Relaxed structures from a DFT study of gaseous Si(NMe2)(OEt); name: (dimethylamido)(ethoxo)silicon

They can include metastable forms and fragments. An ion may have rearranged or come apart. Learned potentials proposed many of the starting structures.

The neutral form of Si(NMe2)(OEt) (4 C, 11 H, 1 N, 1 O and 1 Si atoms, singlet), relaxed in ωB97X-D3(BJ):
18
pbc="F F F"
Si 0.801 0.528 0.769
C -2.006 0.562 0.317
N -0.845 0.774 1.164
C -1.175 1.252 2.497
H -2.574 1.501 0.188
H -2.687 -0.184 0.765
H -1.689 0.202 -0.669
H -1.822 0.534 3.032
H -1.704 2.221 2.455
H -0.255 1.39 3.087
C 1.771 -1.855 -1.858
C 1.779 -0.362 -1.578
O 0.645 0.009 -0.803
H 2.622 -2.133 -2.501
H 1.843 -2.426 -0.919
H 0.839 -2.147 -2.367
H 2.712 -0.075 -1.057
H 1.744 0.209 -2.522

The cation of Si(NMe2)(OEt) (4 C, 11 H, 1 N, 1 O and 1 Si atoms, charge +1, doublet), relaxed in ωB97X-D3(BJ):
18
pbc="F F F"
Si 0.365 -0.321 0.247
C -0.252 -2.891 -0.387
N -0.546 -1.455 -0.522
C -1.697 -1.123 -1.38
H -1.12 -3.408 0.048
H -0.032 -3.319 -1.376
H 0.618 -3.049 0.268
H -1.515 -1.504 -2.396
H -1.843 -0.036 -1.424
H -2.603 -1.593 -0.971
C 1.69 2.279 1.473
C 0.514 2.473 0.543
O -0.006 1.2 0.052
H 2.529 1.781 0.959
H 2.05 3.259 1.82
H 1.404 1.696 2.364
H 0.781 3.046 -0.356
H -0.335 2.963 1.039
